Relaxed structures: I41/amd TiO2(101) on Cmm2 V2MoO8(010)

3 cells of TiO2(101) on 4 of V2MoO8(010), with [11-1] along [10-1]; the film is strained by +3.0% and −2.4% in the plane and +0.0% along its normal. The learned potential PET-MAD placed the film on the substrate, for up to three pairs of terminations. DFT then relaxed up to 6 Å on each side of the interface, with the rest of the substrate held and the rest of the film rigid, and the same atoms of each slab alone.

The interface (12 Mo, 168 O, 36 Ti and 24 V atoms), relaxed in r2SCAN+rVV10:
240
Lattice="3.6542 3.9991 0 -7.3084 7.9982 0 0 0 64" pbc="T T F"
O -1.95 3.449 7.744
O 1.704 3.449 7.744
O -5.604 7.449 7.744
O -1.95 7.449 7.744
O -0.066 1.367 7.912
O -3.72 5.366 7.912
O -0.066 5.366 7.912
O -3.72 9.365 7.912
V 0.068 3.779 8.149
V -3.586 7.778 8.149
V 0.068 7.778 8.149
V -3.586 11.777 8.149
O -0.001 3.598 9.884
O -3.655 7.597 9.884
O -0.001 7.597 9.884
O -3.655 11.597 9.884
O -0.086 1.61 11.755
O -1.883 3.528 11.762
O 1.772 3.528 11.762
Mo -0.13 3.913 11.753
Mo 3.525 3.913 11.753
O -3.74 5.609 11.755
O -0.086 5.609 11.755
O -5.537 7.527 11.762
O -1.883 7.527 11.762
Mo -3.784 7.912 11.753
Mo -0.13 7.912 11.753
O -3.74 9.608 11.755
O 0 3.605 13.62
O -3.654 7.604 13.62
O 0 7.604 13.62
O -3.654 11.603 13.62
O 0 1.577 15.344
O -3.654 5.576 15.344
O 0 5.576 15.344
O -3.654 9.575 15.344
V 0 3.973 15.352
V -3.654 7.972 15.352
V 0 7.972 15.352
V -3.654 11.971 15.352
O -1.827 3.65 15.754
O 1.827 3.65 15.754
O -5.481 7.649 15.754
O -1.827 7.649 15.754
O 0 3.65 17.331
O -3.654 7.649 17.331
O 0 7.649 17.331
O -3.654 11.648 17.331
V -1.827 3.973 17.733
V 1.827 3.973 17.733
O -1.827 5.576 17.741
O 1.827 5.576 17.741
V -5.481 7.972 17.733
V -1.827 7.972 17.733
O -5.481 9.575 17.741
O -1.827 9.575 17.741
O -1.827 3.604 19.466
O 1.827 3.604 19.466
O -5.481 7.604 19.466
O -1.827 7.604 19.466
O 0 3.535 21.342
Mo -1.827 3.897 21.342
Mo 1.827 3.897 21.342
O -1.827 5.603 21.342
O 1.827 5.603 21.342
O -3.654 7.534 21.342
O 0 7.534 21.342
Mo -5.481 7.896 21.342
Mo -1.827 7.896 21.342
O -5.481 9.602 21.342
O -1.827 9.602 21.342
O -3.654 11.533 21.342
O -1.827 3.604 23.219
O 1.827 3.604 23.219
O -5.481 7.604 23.219
O -1.827 7.604 23.219
O -1.827 5.576 24.943
O 1.827 5.576 24.943
O -5.481 9.575 24.943
O -1.827 9.575 24.943
V -1.827 3.973 24.951
V 1.827 3.973 24.951
V -5.481 7.972 24.951
V -1.827 7.972 24.951
O 0 3.65 25.353
O -3.654 7.649 25.353
O 0 7.649 25.353
O -3.654 11.648 25.353
O -1.827 3.65 26.93
O 1.827 3.65 26.93
O -5.481 7.649 26.93
O -1.827 7.649 26.93
O 0 1.577 27.341
V 0 3.973 27.332
O -3.654 5.576 27.341
O 0 5.576 27.341
V -3.654 7.972 27.332
V 0 7.972 27.332
O -3.654 9.575 27.341
V -3.654 11.971 27.332
O 0 3.605 29.065
O -3.654 7.604 29.065
O 0 7.604 29.065
O -3.654 11.603 29.065
Mo 0.294 4.058 30.843
O -1.727 4.195 30.776
O -3.992 5.651 30.782
O 0.65 5.719 30.802
Mo -3.475 4.032 30.933
O -1.688 7.2 30.908
Mo -3.342 7.827 30.904
Mo -7.126 7.982 30.933
O -5.385 8.059 30.884
O -0.237 1.638 31.016
O 1.899 3.309 31.002
O -3.126 9.517 31.028
O -0.2 3.977 32.672
O -3.67 7.247 32.694
O 0.062 7.798 32.773
O -3.516 11.575 32.803
O 0.602 1.755 34.034
V -0.564 2.985 34.036
O 1.529 6.315 34.111
O -2.797 9.072 34.264
O -1.654 6.619 34.385
V -3.276 7.596 34.383
V -6.75 7.971 34.468
V -0.083 7.242 34.563
O -5.175 7.499 34.697
O -4.227 10.95 35.248
O -0.393 4.014 35.328
O -3.813 4.727 35.265
O 0.245 6.328 36.349
O -3.255 7.39 36.325
O 0.447 0.821 36.393
Ti -0.316 4.604 37.145
O -2.24 10.135 37.142
Ti -4.047 11.205 37.133
Ti -4.004 5.835 37.171
O 1.412 3.561 37.307
O -2.204 4.898 37.325
O -0.934 2.819 37.832
O -4.581 9.467 37.828
Ti 0.813 1.808 37.932
O -0.951 8.151 37.905
Ti -2.835 8.493 37.941
Ti -2.777 3.191 37.982
O 0.092 0.138 38.737
O 0.152 5.486 38.726
O -3.631 6.784 38.706
O 0.905 2.175 39.884
O -2.756 3.521 39.887
O -2.77 8.824 39.85
Ti 0.16 0.496 40.609
Ti 0.165 5.818 40.624
Ti -3.498 7.154 40.623
O -1.742 6.169 40.72
O -5.387 7.499 40.749
O 1.917 4.843 40.752
O -0.432 4.134 41.362
O -4.087 5.458 41.359
O -4.078 10.788 41.361
Ti 1.304 3.162 41.486
Ti -2.35 4.495 41.486
Ti -2.35 9.827 41.486
O 0.588 1.444 42.212
O 0.588 6.776 42.212
O -3.066 8.109 42.212
O 1.402 3.466 43.381
O -2.252 4.799 43.381
O -2.252 10.131 43.381
Ti 0.682 1.748 44.107
Ti 0.682 7.08 44.107
Ti -2.972 8.413 44.107
O -1.238 2.113 44.247
O -1.238 7.445 44.247
O -4.892 8.778 44.247
O 0.074 5.402 44.865
O -3.58 6.736 44.865
O -7.234 8.069 44.865
Ti 1.803 4.436 45.005
Ti -1.851 5.769 45.005
Ti -5.505 7.102 45.005
O 1.088 2.719 45.73
O -2.567 4.052 45.73
O -2.567 9.384 45.73
O 1.901 4.74 46.9
O -1.753 6.073 46.9
O -5.407 7.406 46.9
Ti 1.181 3.023 47.626
Ti -2.473 4.356 47.626
Ti -2.473 9.688 47.626
O -0.739 3.388 47.765
O -0.739 8.72 47.765
O -4.393 10.053 47.765
O 0.574 1.345 48.384
O 0.574 6.677 48.384
O -3.081 8.01 48.384
Ti -1.352 1.712 48.523
Ti -1.352 7.044 48.523
Ti -5.006 8.377 48.523
O 1.587 3.994 49.248
O -2.067 5.327 49.248
O -5.722 6.66 49.248
O -1.254 2.016 50.418
O -1.254 7.348 50.418
O -4.908 8.681 50.418
Ti 1.681 4.298 51.144
Ti -1.974 5.631 51.144
Ti -5.628 6.964 51.144
O -0.24 4.662 51.284
O -3.894 5.996 51.284
O -3.894 11.328 51.284
O 1.072 2.616 51.866
O -2.582 3.949 51.866
O -2.582 9.281 51.866
Ti -0.846 2.942 51.984
Ti -0.846 8.274 51.984
Ti -4.5 9.607 51.984
O 2.098 5.319 52.779
O -1.556 6.652 52.779
O -5.21 7.985 52.779
O -0.715 3.413 53.865
O -0.715 8.745 53.865
O -4.369 10.078 53.865
O 0.296 0.731 54.846
Ti -1.454 1.701 54.804
O 0.296 6.063 54.846
Ti -1.454 7.033 54.804
O -3.358 7.396 54.846
Ti -5.108 8.366 54.804
Ti -0.377 4.263 55.378
Ti -4.031 5.597 55.378
Ti -4.031 10.929 55.378
O 1.603 4.015 55.56
O -2.051 5.348 55.56
O -5.705 6.681 55.56
O -0.998 2.78 56.235
O -0.998 8.112 56.235
O -4.652 9.445 56.235

The strained slab of I41/amd TiO2(101) alone (72 O and 36 Ti atoms), relaxed in r2SCAN+rVV10:
108
Lattice="3.6542 3.9991 0 -7.3084 7.9982 0 0 0 33.6" pbc="T T F"
O 0.333 0.681 6.878
O 0.333 6.013 6.878
O -3.321 7.346 6.878
O 1.385 3.44 7.554
O -2.269 4.773 7.554
O -2.269 10.105 7.555
Ti -0.289 4.536 7.722
Ti -3.944 5.869 7.723
Ti -3.944 11.201 7.723
Ti 0.793 1.763 8.316
O -0.96 2.733 8.27
Ti 0.793 7.095 8.317
O -0.96 8.065 8.27
Ti -2.861 8.428 8.317
O -4.614 9.398 8.27
O 0.051 5.37 9.247
O -3.604 6.703 9.247
O -7.258 8.036 9.247
O 0.886 2.138 10.331
O -2.769 3.471 10.331
O -2.768 8.803 10.331
Ti 0.175 0.516 11.127
Ti 0.175 5.848 11.127
Ti -3.479 7.181 11.127
O 1.917 4.838 11.236
O -1.737 6.171 11.236
O -5.391 7.504 11.236
O -0.432 4.121 11.857
O -4.087 5.454 11.857
O -4.087 10.786 11.857
Ti 1.31 3.162 11.966
Ti -2.344 4.495 11.966
Ti -2.344 9.828 11.966
O 0.595 1.445 12.692
O 0.595 6.777 12.692
O -3.06 8.11 12.692
O 1.408 3.466 13.861
O -2.246 4.799 13.861
O -2.246 10.132 13.861
Ti 0.688 1.749 14.587
Ti 0.688 7.081 14.587
Ti -2.966 8.414 14.587
O -1.232 2.114 14.727
O -1.232 7.446 14.727
O -4.886 8.779 14.727
O 0.081 5.403 15.345
O -3.574 6.736 15.345
O -7.228 8.069 15.345
Ti 1.81 4.437 15.485
Ti -1.845 5.77 15.485
Ti -5.499 7.103 15.485
O 1.094 2.72 16.21
O -2.56 4.053 16.21
O -2.56 9.385 16.21
O 1.908 4.741 17.38
O -1.747 6.074 17.38
O -5.401 7.407 17.38
Ti 1.188 3.024 18.106
Ti -2.467 4.357 18.106
Ti -2.467 9.689 18.106
O -0.733 3.389 18.245
O -0.733 8.721 18.245
O -4.387 10.054 18.245
O 0.58 1.346 18.864
O 0.58 6.678 18.864
O -3.074 8.011 18.864
Ti -1.345 1.713 19.003
Ti -1.345 7.045 19.003
Ti -5 8.378 19.003
O 1.593 3.994 19.729
O -2.061 5.327 19.729
O -5.715 6.66 19.729
O -1.248 2.017 20.898
O -1.247 7.349 20.898
O -4.902 8.682 20.898
Ti 1.687 4.298 21.624
Ti -1.967 5.631 21.624
Ti -5.622 6.964 21.624
O -0.234 4.663 21.764
O -3.888 5.996 21.764
O -3.888 11.329 21.764
O 1.078 2.617 22.346
O -2.576 3.95 22.346
O -2.576 9.282 22.346
Ti -0.84 2.943 22.464
Ti -0.84 8.275 22.464
Ti -4.494 9.608 22.464
O 2.104 5.32 23.259
O -1.55 6.653 23.259
O -5.204 7.986 23.259
O -0.709 3.414 24.345
O -0.709 8.746 24.345
O -4.363 10.079 24.345
O 0.302 0.731 25.326
Ti -1.448 1.702 25.284
O 0.302 6.064 25.326
Ti -1.448 7.034 25.284
O -3.352 7.397 25.326
Ti -5.102 8.367 25.284
Ti -0.371 4.264 25.858
Ti -4.025 5.597 25.858
Ti -4.025 10.93 25.858
O 1.61 4.016 26.04
O -2.045 5.349 26.04
O -5.699 6.682 26.04
O -0.991 2.781 26.715
O -0.991 8.113 26.715
O -4.646 9.446 26.715
